Relaxed surfaces of SrSc2Pt3 (P4/mmm)

Miller indices refer to the conventional cell with roughly a = 3.4 Å, c = 10.7 Å. A slab's termination, or an adsorbate's site, needn't be the most stable one. Unless it was free, the lattice is the bulk crystal's, which may come from another functional.

A (110) slab (12 Pt, 8 Sc and 4 Sr atoms), relaxed in r2SCAN:
24
Lattice="4.746 0 0 0 10.5632 0 0 0 22.519" pbc="T T F"
Sr 0 0 7.212
Sc 0 3.671 7.776
Sc 0 6.892 7.776
Pt 2.373 2.266 7.859
Pt 2.373 8.297 7.859
Pt 2.373 5.282 8.02
Sr 2.373 0 9.98
Pt 0 2.177 9.962
Pt 0 8.386 9.962
Sc 2.373 3.607 10.136
Pt 0 5.282 10.078
Sc 2.373 6.956 10.136
Sc 0 3.607 12.383
Pt 2.373 5.282 12.441
Sc 0 6.956 12.383
Sr 0 0 12.539
Pt 2.373 2.177 12.557
Pt 2.373 8.386 12.557
Pt 0 5.282 14.499
Pt 0 2.266 14.66
Sc 2.373 3.671 14.743
Sc 2.373 6.892 14.743
Pt 0 8.297 14.66
Sr 2.373 0 15.307

A (110) slab with OH added as an adsorbate (1 H, 1 O, 24 Pt, 16 Sc and 8 Sr atoms), relaxed in r2SCAN with the first 24 atoms held:
50
Lattice="9.492 0 0 0 10.5632 0 0 0 22.519" pbc="T T F"
Sr 0 0 5.962
Sr 4.746 0 5.962
Sc 0 3.671 6.526
Sc 4.746 3.671 6.526
Sc 0 6.892 6.526
Sc 4.746 6.892 6.526
Pt 2.373 2.266 6.609
Pt 7.119 2.266 6.609
Pt 2.373 8.297 6.609
Pt 7.119 8.297 6.609
Pt 2.373 5.282 6.77
Pt 7.119 5.282 6.77
Sr 2.373 0 8.73
Sr 7.119 0 8.73
Pt 0 2.177 8.712
Pt 4.746 2.177 8.712
Pt 0 8.386 8.712
Pt 4.746 8.386 8.712
Pt 0 5.282 8.828
Pt 4.746 5.282 8.828
Sc 2.373 3.607 8.886
Sc 7.119 3.607 8.886
Sc 2.373 6.956 8.886
Sc 7.119 6.956 8.886
Sc 0.026 3.599 11.133
Sc 4.731 3.597 11.115
Pt 7.132 5.282 11.087
Sc 0.026 6.965 11.133
Sc 4.731 6.967 11.115
Sr 0.036 0 11.294
Sr 4.718 0 11.274
Pt 7.122 2.146 11.268
Pt 2.378 2.203 11.346
Pt 2.363 5.282 11.276
Pt 2.378 8.361 11.346
Pt 7.122 8.418 11.268
Pt 4.879 5.282 13.161
Pt 9.261 5.282 13.206
Pt 0.068 2.291 13.411
Pt 4.711 2.251 13.39
Sc 7.105 3.644 13.438
Sc 7.105 6.919 13.438
Pt 0.068 8.272 13.411
Pt 4.711 8.312 13.39
Sc 2.421 3.743 13.675
Sc 2.421 6.82 13.675
Sr 7.127 0 14.03
Sr 2.381 0 14.084
O 2.228 5.282 15.088
H 1.327 5.282 15.446

A (110) slab with OH added as an adsorbate (1 H, 1 O, 24 Pt, 16 Sc and 8 Sr atoms), relaxed in r2SCAN with the first 24 atoms held:
50
Lattice="9.492 0 0 0 10.5632 0 0 0 22.519" pbc="T T F"
Sr 0 0 5.962
Sr 4.746 0 5.962
Sc 0 3.671 6.526
Sc 4.746 3.671 6.526
Sc 0 6.892 6.526
Sc 4.746 6.892 6.526
Pt 2.373 2.266 6.609
Pt 7.119 2.266 6.609
Pt 2.373 8.297 6.609
Pt 7.119 8.297 6.609
Pt 2.373 5.282 6.77
Pt 7.119 5.282 6.77
Sr 2.373 0 8.73
Sr 7.119 0 8.73
Pt 0 2.177 8.712
Pt 4.746 2.177 8.712
Pt 0 8.386 8.712
Pt 4.746 8.386 8.712
Pt 0 5.282 8.828
Pt 4.746 5.282 8.828
Sc 2.373 3.607 8.886
Sc 7.119 3.607 8.886
Sc 2.373 6.956 8.886
Sc 7.119 6.956 8.886
Sc 0.024 3.624 11.126
Sc 4.731 3.62 11.117
Sc 0.01 6.951 11.138
Sc 4.745 6.951 11.133
Pt 7.126 2.178 11.245
Pt 2.379 5.281 11.192
Pt 7.125 5.298 11.179
Pt 2.379 8.375 11.3
Pt 7.125 8.395 11.292
Sr 0.04 10.556 11.292
Sr 4.716 10.553 11.275
Pt 2.373 2.204 11.392
Pt 4.729 5.283 13.248
Pt 4.859 2.255 13.315
Pt 9.33 2.275 13.337
Pt 0.034 5.272 13.259
Pt 0.01 8.301 13.408
Pt 4.753 8.296 13.403
Sc 7.108 3.707 13.46
Sc 2.376 6.872 13.495
Sc 7.132 6.901 13.484
Sc 2.401 3.573 13.732
Sr 7.113 10.553 14.023
Sr 2.409 0.125 14.226
O 2.231 2.332 15.347
H 1.43 2.515 15.853

A (110) slab with O2H added as an adsorbate (1 H, 2 O, 24 Pt, 16 Sc and 8 Sr atoms), relaxed in r2SCAN with the first 24 atoms held:
51
Lattice="9.492 0 0 0 10.5632 0 0 0 22.519" pbc="T T F"
Sr 0 0 5.962
Sr 4.746 0 5.962
Sc 0 3.671 6.526
Sc 4.746 3.671 6.526
Sc 0 6.892 6.526
Sc 4.746 6.892 6.526
Pt 2.373 2.266 6.609
Pt 7.119 2.266 6.609
Pt 2.373 8.297 6.609
Pt 7.119 8.297 6.609
Pt 2.373 5.282 6.77
Pt 7.119 5.282 6.77
Sr 2.373 0 8.73
Sr 7.119 0 8.73
Pt 0 2.177 8.712
Pt 4.746 2.177 8.712
Pt 0 8.386 8.712
Pt 4.746 8.386 8.712
Pt 0 5.282 8.828
Pt 4.746 5.282 8.828
Sc 2.373 3.607 8.886
Sc 7.119 3.607 8.886
Sc 2.373 6.956 8.886
Sc 7.119 6.956 8.886
Sc 0.014 3.63 11.114
Sc 4.725 3.617 11.122
Sc -0.001 6.95 11.135
Sc 4.74 6.95 11.133
Pt 7.123 2.169 11.246
Pt 2.37 5.277 11.191
Pt 7.114 5.296 11.176
Pt 2.354 2.205 11.345
Pt 2.371 8.365 11.302
Pt 7.113 8.397 11.295
Sr 0.041 10.544 11.301
Sr 4.699 10.558 11.307
Pt 0.024 5.269 13.249
Pt 4.71 5.278 13.244
Pt 4.878 2.287 13.339
Pt 9.321 2.268 13.332
Pt 4.747 8.289 13.409
Pt 9.483 8.28 13.407
Sc 7.106 3.712 13.465
Sc 2.37 6.851 13.492
Sc 7.112 6.899 13.485
Sc 2.364 3.55 13.695
Sr 7.117 10.552 14.056
Sr 2.372 0.039 14.321
O 2.608 2.25 15.269
H 0.665 2.069 15.401
O 1.4 1.723 15.989

A (110) slab with O2H added as an adsorbate (1 H, 2 O, 24 Pt, 16 Sc and 8 Sr atoms), relaxed in r2SCAN with the first 24 atoms held:
51
Lattice="9.492 0 0 0 10.5632 0 0 0 22.519" pbc="T T F"
Sr 0 0 5.962
Sr 4.746 0 5.962
Sc 0 3.671 6.526
Sc 4.746 3.671 6.526
Sc 0 6.892 6.526
Sc 4.746 6.892 6.526
Pt 2.373 2.266 6.609
Pt 7.119 2.266 6.609
Pt 2.373 8.297 6.609
Pt 7.119 8.297 6.609
Pt 2.373 5.282 6.77
Pt 7.119 5.282 6.77
Sr 2.373 0 8.73
Sr 7.119 0 8.73
Pt 0 2.177 8.712
Pt 4.746 2.177 8.712
Pt 0 8.386 8.712
Pt 4.746 8.386 8.712
Pt 0 5.282 8.828
Pt 4.746 5.282 8.828
Sc 2.373 3.607 8.886
Sc 7.119 3.607 8.886
Sc 2.373 6.956 8.886
Sc 7.119 6.956 8.886
Sc 0.025 3.625 11.123
Sc 4.717 3.629 11.132
Sc 0.006 6.954 11.129
Sc 4.745 6.957 11.13
Pt 7.108 2.181 11.243
Pt 2.374 5.286 11.194
Pt 7.127 5.298 11.174
Pt 2.375 8.382 11.293
Pt 7.122 8.399 11.289
Sr 0.035 10.559 11.276
Sr 4.717 10.555 11.278
Pt 2.385 2.22 11.418
Pt 0.013 5.288 13.246
Pt 4.732 5.296 13.233
Pt 4.907 2.231 13.343
Pt 9.35 2.249 13.307
Pt 0.004 8.306 13.395
Pt 4.745 8.307 13.4
Sc 7.117 3.705 13.461
Sc 2.372 6.882 13.484
Sc 7.12 6.905 13.479
Sc 2.318 3.605 13.804
Sr 7.122 10.555 14.049
Sr 2.391 0.085 14.201
O 2.142 2.276 15.331
H 4.024 2.829 15.355
O 3.201 3.199 15.805

A (110) slab with O2H added as an adsorbate (1 H, 2 O, 24 Pt, 16 Sc and 8 Sr atoms), relaxed in r2SCAN with the first 24 atoms held:
51
Lattice="9.492 0 0 0 10.5632 0 0 0 22.519" pbc="T T F"
Sr 0 0 5.962
Sr 4.746 0 5.962
Sc 0 3.671 6.526
Sc 4.746 3.671 6.526
Sc 0 6.892 6.526
Sc 4.746 6.892 6.526
Pt 2.373 2.266 6.609
Pt 7.119 2.266 6.609
Pt 2.373 8.297 6.609
Pt 7.119 8.297 6.609
Pt 2.373 5.282 6.77
Pt 7.119 5.282 6.77
Sr 2.373 0 8.73
Sr 7.119 0 8.73
Pt 0 2.177 8.712
Pt 4.746 2.177 8.712
Pt 0 8.386 8.712
Pt 4.746 8.386 8.712
Pt 0 5.282 8.828
Pt 4.746 5.282 8.828
Sc 2.373 3.607 8.886
Sc 7.119 3.607 8.886
Sc 2.373 6.956 8.886
Sc 7.119 6.956 8.886
Sc 0.03 3.603 11.136
Sc 4.723 3.604 11.12
Pt 7.125 5.282 11.107
Sc 0.02 6.965 11.132
Sc 4.739 6.966 11.109
Sr 0.031 0.008 11.29
Pt 7.115 2.16 11.269
Pt 2.356 5.289 11.255
Pt 2.377 8.374 11.343
Pt 7.124 8.415 11.275
Sr 4.721 10.562 11.262
Pt 2.38 2.202 11.377
Pt 4.829 5.307 13.169
Pt 9.28 5.291 13.222
Pt 4.752 2.216 13.358
Pt 0.045 2.293 13.385
Sc 7.1 3.664 13.446
Pt 0.06 8.278 13.409
Pt 4.721 8.32 13.381
Sc 7.11 6.917 13.455
Sc 2.428 6.85 13.601
Sc 2.477 3.725 13.77
Sr 7.134 0.004 14.032
Sr 2.379 0.001 14.091
H 1.02 5.328 15.265
O 2.007 5.446 15.321
O 2.522 4.12 15.728
